Relaxed structures: amorphous Al56La20Ta18Si6 oxide

A learned potential made each cell by melting and quenching, and set its density. DFT then relaxed only the atoms.

A cell of the glass (Al17La6O51Si2Ta5), relaxed in r2SCAN:
81
Lattice="10.2209 0 0 0 10.2209 0 0 0 10.2209" pbc="T T T"
Al 5.838 2.993 0.076
O 4.86 9.304 0.19
Al 3.541 5.451 0.289
O 5.011 1.519 0.519
O 5.092 6.351 0.735
Al 8.637 8.977 0.7
O 10.001 4.606 0.769
O 7.606 0.198 0.916
La 7.459 5.954 1.133
Al 5.878 0.16 1.226
O 0.888 2.199 1.154
O 1.368 7.675 1.327
O 2.787 0.229 1.448
O 6.749 3.543 1.502
O 2.632 4.924 1.781
Ta 1.132 3.889 2.047
O 8.729 7.949 2.122
Al 1.516 0.971 2.487
O 0.027 0.008 2.63
Al 3.592 9.575 2.808
O 5.235 10.204 2.909
O 3.634 7.863 3.003
Al 6.411 3.628 3.211
O 6.353 7.219 3.188
O 1.952 2.557 3.327
O 4.979 4.685 3.275
O 9.057 2.284 3.496
La 0.802 7.925 3.512
O 0.11 4.59 3.559
Al 7.72 8.234 3.568
Ta 4.669 6.476 3.797
O 7.621 9.994 3.85
Al 9.198 0.583 3.886
O 2.269 10.008 3.902
O 7.721 4.425 4.094
O 5.783 2.368 4.184
Si 9.147 3.69 4.263
O 2.859 5.924 4.567
O 8.924 7.671 4.647
Ta 5.911 0.527 4.921
La 3.539 3.417 4.92
O 9.952 0.187 5.44
O 4.163 0.961 5.632
O 5.287 6.316 5.577
O 5.728 8.974 5.557
O 9.448 3.418 5.866
O 0.819 7.326 6.075
O 7.24 1.014 6.2
Al 2.355 6.474 6.201
Al 9.292 7.457 6.319
La 2.25 10.158 6.449
Al 5.048 7.747 6.575
O 3.313 7.942 6.583
Al 8.723 0.177 6.728
O 1.663 2.498 6.794
O 2.568 4.918 6.989
O 8.209 6.273 6.983
Si 0.098 2.773 7.117
O 4.745 3.458 7.068
La 7.142 4.154 7.334
O 8.586 8.759 7.347
O 9.585 1.421 7.727
Ta 3.264 3.511 8.226
O 5.708 7.592 8.192
O 9.99 3.804 8.337
Al 7.513 7.184 8.373
O 3.194 1.728 8.814
O 0.372 6.738 8.995
O 2.464 9.527 9.013
O 7.271 5.497 9.143
O 7.142 2.677 9.163
Al 0.464 5.037 9.382
O 2.14 4.52 9.559
O 3.125 7.018 9.617
O 4.528 4.076 9.687
Al 4.798 7.661 9.776
Ta 1.34 8.162 9.812
Al 3.556 0.445 10.033
O 7.687 7.889 9.96
O 10.08 9.444 10.027
La 9.068 1.867 10.154

A cell of the glass (Al17La6O51Si2Ta5), relaxed in r2SCAN:
81
Lattice="10.2209 0 0 0 10.2209 0 0 0 10.2209" pbc="T T T"
Al 4.312 1.47 0.023
O 0.138 9.882 0.13
O 5.362 7.92 0.314
O 8.285 1.689 0.455
O 2.858 0.492 0.78
Al 9.93 1.306 0.849
O 2.779 7.786 1.219
La 6.778 3.631 1.296
O 4.645 5.335 1.343
O 8.754 7.633 1.276
O 1.388 4.672 1.485
O 4.946 2.098 1.633
Ta 4.732 7.222 2.009
Al 2.773 9.488 2.101
La 2.511 2.864 2.281
O 0.173 1.648 2.511
O 4.421 9.113 2.669
La 1.104 6.568 2.779
O 6.372 7.147 2.848
Al 7.979 7.793 2.83
O 8.314 3.275 2.88
O 1.296 8.92 2.998
O 8.161 9.409 3.346
O 2.71 0.709 3.478
O 3.561 6.599 3.496
O 8.733 6.433 3.815
La 5.03 0.837 3.917
O 4.107 3.217 4.049
Ta 9.478 2.414 4.06
Al 1.425 10.064 4.313
O 0.672 3.666 4.426
O 6.291 4.843 4.428
Al 7.906 9.971 4.943
O 7.858 1.537 5.001
O 0.145 0.791 5.092
Si 5.025 4.038 5.072
O 1.606 6.104 5.134
Al 3.296 6.464 5.218
Ta 7.878 5.546 5.258
O 6.23 9.578 5.316
O 8.679 3.761 5.486
Al 0.62 4.858 5.858
O 4.107 5.046 5.948
O 1.697 9.122 5.859
O 3.975 7.899 6.036
O 3.726 0.721 6.082
O 5.654 2.889 6.061
O 8.875 9.102 6.098
O 7.088 7.114 6.18
Al 5.708 8.268 6.297
O 9.506 6.061 6.353
Al 7.418 2.769 6.486
Al 0.21 9.81 6.692
Al 8.796 7.563 7.052
O 7.352 4.637 7.21
Ta 3.187 9.548 7.18
La 3.197 2.761 7.272
O 1.241 4.029 7.263
O 1.295 0.559 7.701
O 7.769 1.767 7.826
O 5.173 8.96 7.842
O 10.049 8.463 7.996
O 8.134 6.827 8.619
O 3.464 0.879 8.652
Si 7.45 5.29 8.709
O 2.442 8.813 8.865
O 2.964 5.835 9.226
Al 7.513 0.96 9.296
O 5.97 5.155 9.326
O 7.731 9.36 9.322
Al 5.92 9.102 9.435
Al 1.781 0.452 9.464
La 0.589 4.445 9.546
O 3.932 3.212 9.633
O 5.817 0.64 9.772
O 8.406 4.5 9.762
Al 2.332 7.344 9.797
Al 4.313 4.956 9.87
Ta 9.393 8.273 9.855
O 0.596 6.962 10.037
O 0.973 2.08 10.08

A cell of the glass (Al16La6O50SiTa6), relaxed in r2SCAN:
79
Lattice="10.1482 0 0 0 10.1482 0 0 0 10.1482" pbc="T T T"
Al 7.952 7.549 0.1
O 9.47 8.471 0.127
O 2.549 5.227 0.319
O 7.371 3.681 0.476
Al 4.188 1.835 0.644
O 2.538 2.533 0.57
La 4.307 8.294 0.57
Al 8.567 2.281 0.675
O 1.68 8.789 0.754
O 0.045 1.065 1.029
O 9.817 5.687 0.959
O 4.221 0.287 1.419
O 7.332 7.027 1.723
O 4.603 3.172 1.78
Ta 2.999 4.335 1.826
Ta 0.237 9.471 1.806
O 4.414 5.779 2.04
O 8.327 9.632 2.328
O 8.213 2.256 2.447
O 1.171 3.969 2.635
La 6.487 4.595 2.556
Ta 0.234 5.731 2.682
O 2.019 6.313 2.998
O 9.839 7.679 2.952
Al 8.05 7.997 2.981
O 3.994 8.238 2.984
Al 7.588 0.84 3.224
O 1.092 10.056 3.368
O 8.949 5.194 3.825
La 3.757 0.225 3.864
Ta 3.823 6.625 3.9
O 6.019 0.652 3.958
O 3.609 4.529 3.982
La 0.144 2.114 4.228
O 5.645 6.342 4.377
O 2.653 2.219 4.68
O 7.628 8.187 4.655
O 8.378 0.664 4.801
O 6.917 3.669 4.913
Si 3.19 3.62 5.272
Al 8.268 4.674 5.438
Al 6.812 0.064 5.591
O 3.271 7.256 5.628
Al 6.452 7.276 5.675
O 5.445 8.943 5.748
La 9.789 8.878 5.839
O 9.545 3.634 6.011
O 0.5 0.839 6.111
O 2.031 4.425 6.084
Al 6.114 3.022 6.349
O 4.42 3.533 6.328
O 7.668 6.055 6.356
O 2.955 9.999 6.55
O 6.252 1.323 6.779
Al 0.697 3.864 7.124
Ta 4.026 8.526 7.102
O 5.521 6.934 7.243
O 7.655 9.484 7.173
Al 1.715 0.903 7.317
O 6.897 3.868 7.71
O 0.557 8.243 7.67
O 1.6 2.584 7.994
Al 6.7 5.724 7.962
La 3.186 5.304 8.221
O 0.52 5.133 8.275
O 4.808 9.646 8.465
Ta 6.67 0.177 8.573
O 3.209 7.608 8.583
O 1.298 0.369 8.959
O 5.345 5.09 9.177
O 8.04 6.102 9.162
Al 6.193 3.531 9.344
Al 0.784 8.815 9.263
O 5.303 2.006 9.427
Al 9.477 4.95 9.535
O 7.851 1.153 9.613
O 6.719 8.726 9.74
Al 1.079 2.01 9.794
O 9.825 3.188 9.898

A cell of the glass (Al17La6O51Si2Ta5), relaxed in r2SCAN:
81
Lattice="10.2209 0 0 0 10.2209 0 0 0 10.2209" pbc="T T T"
O 6.629 2.148 0.088
O 0.939 4.075 0.117
O 6.954 8.437 0.093
La 2.578 5.66 0.3
O 1.515 1.579 0.388
O 4.386 3.984 0.542
La 9.261 0.459 0.625
Ta 2.581 0.171 0.853
O 4.459 7.65 0.937
O 7.845 4.354 1.271
O 9.381 7.293 1.399
O 1.01 9.462 1.538
Al 1 3.165 1.611
O 3.576 1.625 1.933
Al 4.193 3.412 2.18
O 10.13 1.953 2.322
O 2.075 7.008 2.337
Al 0.531 7.908 2.328
La 7.039 7.863 2.374
O 2.436 3.871 2.502
Al 3.653 7.783 2.493
O 3.323 9.525 2.583
O 8.423 9.786 2.595
O 0.112 4.486 2.791
Al 8.597 4.586 2.842
O 4.9 4.929 2.898
O 5.428 2.405 3.301
Ta 4.492 0.674 3.443
O 5.853 9.694 3.49
O 8.154 6.045 3.728
O 4.756 7.334 3.773
Al 9.846 2.287 4.01
O 8.243 3.191 3.96
O 10.159 8.146 4.006
Al 1.408 4.536 4.063
Al 9.065 9.554 4.188
Al 6.634 2.773 4.603
Ta 4.686 5.493 4.656
O 1.04 2.956 4.823
O 9.703 0.787 4.955
O 2.973 4.846 5.003
O 7.936 8.495 5.131
O 3.928 0.663 5.191
O 0.415 5.625 5.34
Ta 9.06 6.816 5.338
O 6.776 1.189 5.427
O 5.748 4.095 5.376
La 5.678 9.068 5.965
O 5.019 6.731 6.157
O 7.789 5.942 6.451
La 2.718 2.744 6.62
Al 10.17 0.83 6.726
O 1.238 9.888 6.846
Si 7.343 1.349 6.963
O 7.689 2.916 6.95
O 9.983 7.423 6.996
O 2.378 7.189 7.179
O 8.604 0.449 7.337
Al 0.91 5.909 7.29
Al 7.911 4.525 7.455
O 0.633 2.155 7.631
Al 4.071 6.895 7.598
O 1.764 4.43 7.798
O 6.163 0.658 7.856
O 9.521 4.889 8.07
O 4.892 8.317 8.211
Ta 1.231 8.579 8.19
O 4.533 2.676 8.402
Al 0.319 3.537 8.748
O 4.259 5.602 8.696
O 6.909 4.44 9.039
O 0.943 6.75 9.123
Al 5.043 4.163 9.188
O 9.909 9.095 9.163
Al 5.396 1.389 9.265
La 8.82 7.018 9.465
O 2.428 9.281 9.463
O 9.029 2.763 9.649
Al 5.231 8.652 9.903
O 4.605 0.119 10.203
Si 7.654 3.404 10.2

A cell of the glass (Al17La6O51Si2Ta5), relaxed in r2SCAN:
81
Lattice="10.2209 0 0 0 10.2209 0 0 0 10.2209" pbc="T T T"
La 7.989 8.58 0.01
Al 8.599 5.166 0.099
O 0.393 2.365 0.157
O 7.091 6.046 0.311
O 5.007 2.091 0.407
O 1.315 4.665 0.386
O 4.249 7.745 0.396
O 7.932 1.239 0.451
Si 3.71 3.095 0.502
O 4.187 4.652 0.709
Al 5.793 5.309 1.244
O 6.234 9.713 1.282
La 1.686 0.318 1.358
La 2.49 6.312 1.446
Al 0.531 3.515 1.619
O 9.981 9.07 1.625
O 2.728 2.551 1.687
O 9.137 4.395 1.658
Ta 6.336 1.543 1.761
O 6.51 3.755 1.803
Al 4.998 8.467 1.896
O 5.279 6.599 2.392
O 3.379 9.201 2.385
O 0.442 2.036 2.828
O 0.48 6.785 2.935
O 7.829 7.39 2.9
Al 7.925 4.055 3.004
O 1.489 4.34 3.026
O 5.217 1.112 3.096
O 7.805 2.243 3.181
Ta 9.402 8.285 3.254
Al 2.32 2.78 3.624
O 5.48 8.696 3.717
Al 9.276 1.456 3.754
O 8.608 10.033 3.767
O 2.65 1.053 4.02
O 3.906 3.622 3.952
Al 0.422 5.363 3.993
Al 6.253 7.028 3.968
O 6.716 4.997 4.097
Ta 3.934 9.871 4.267
O 9.202 4.439 4.356
Ta 5.135 4.377 5.037
O 10.188 8.392 4.989
O 4.922 6.371 5.142
O 2.829 8.631 5.144
O 1.414 5.996 5.402
O 9.529 1.636 5.496
O 7.282 7.613 5.452
O 1.757 3.141 5.58
O 5.044 0.252 5.742
Al 1.412 7.804 5.743
La 7.381 10.019 5.925
O 5.989 3.116 6.125
Al 0.836 1.821 6.382
Al 2.09 4.691 6.407
La 8.268 3.722 6.587
O 3.842 4.767 6.645
Al 4.682 6.377 6.926
Si 7.583 7.008 6.941
O 8.953 6.099 7.013
O 1.785 0.516 7.069
O 6.38 5.971 7.319
O 0.894 7.938 7.494
La 4.305 1.419 7.679
O 7.835 1.534 7.735
O 3.76 7.433 7.841
O 7.708 8.351 7.847
O 0.254 2.623 7.86
O 1.227 5.014 7.936
Al 0.11 6.433 8.109
Al 1.119 9.584 8.235
O 4.944 9.914 8.65
O 9.862 0.003 9.016
Al 3.9 8.59 9.124
Ta 8.987 1.788 9.23
Al 1.222 3.576 9.157
O 8.575 3.784 9.168
O 2.929 2.905 9.272
O 2.304 9.385 9.517
O 9.577 6.553 9.68

A cell of the glass (Al16La6O52Si2Ta6), relaxed in r2SCAN:
82
Lattice="10.2864 0 0 0 10.2864 0 0 0 10.2864" pbc="T T T"
O 2.553 7.45 0.004
Al 3.539 1.568 0.092
O 4.702 0.236 0.306
O 0.046 6.539 0.535
O 5.817 8.371 0.471
O 2.048 0.692 0.585
Al 6.746 6.87 0.734
O 7.645 2.828 0.763
O 9.797 0.628 0.9
O 4.086 2.989 1.004
Al 8.061 1.141 1.176
Si 0.865 1.369 1.473
O 0.994 2.991 1.452
O 5.749 5.68 1.613
O 8.184 7.612 1.59
O 8.709 4.986 1.701
Al 2.681 7.128 1.717
Al 5.137 9.56 1.77
O 2.843 5.374 1.872
O 6.964 10.098 2.091
Ta 4.682 4.266 2.22
Ta 9.81 6.448 2.33
Al 7.844 3.565 2.432
O 1.15 7.665 2.447
O 4 8.062 2.463
Al 1.791 4.095 2.554
O 8.55 1.921 2.933
O 1.012 0.868 3.009
O 6.073 3.247 3.001
Al 7.792 8.678 2.995
O 4.59 0.266 3.131
O 0.476 4.962 3.399
O 3.16 3.546 3.574
O 6.45 7.853 3.838
Al 4.776 7.337 3.889
O 9.09 7.428 3.884
Al 9.826 1.054 4.025
O 8.657 9.869 4.014
O 8.143 4.399 4.133
O 4.692 5.565 4.127
La 6.451 1.121 4.274
La 2.814 10.048 4.54
Al 9.779 4.173 4.732
O 10.16 2.523 5.032
Al 3.609 4.461 5.047
Al 9.748 8.713 5.074
O 4.03 8.049 5.294
O 0.358 10.239 5.311
La 7.404 6.188 5.441
O 0.804 7.693 5.73
O 4.845 0.604 5.817
O 2.163 5.104 5.754
O 2.467 1.387 6.244
O 4.484 3.461 6.197
O 9.73 5.192 6.188
O 8.466 8.321 6.261
O 7.919 1.48 6.763
Ta 1.048 6.186 6.808
O 5.631 6.355 7.036
Al 4.328 7.587 6.957
La 0.296 1.472 7.145
Ta 4.102 1.84 7.054
O 2.764 7.064 7.593
Si 8.877 8.451 7.819
O 4.777 8.916 8.009
O 6.762 3.861 8.132
O 9.758 7.133 8.225
O 9.901 9.672 8.207
O 5.629 1.172 8.269
Ta 7.482 2.126 8.416
Al 5.841 5.35 8.534
O 1.292 5.28 8.587
O 7.471 8.62 8.604
O 3.165 1.964 8.723
O 9.296 2.662 8.723
Al 2.796 6.111 9.127
Ta 5.959 9.659 9.218
O 4.297 5.315 9.267
La 9.23 4.867 9.589
O 7.129 6.039 9.551
O 7.489 0.628 9.768
La 0.601 8.758 10.18
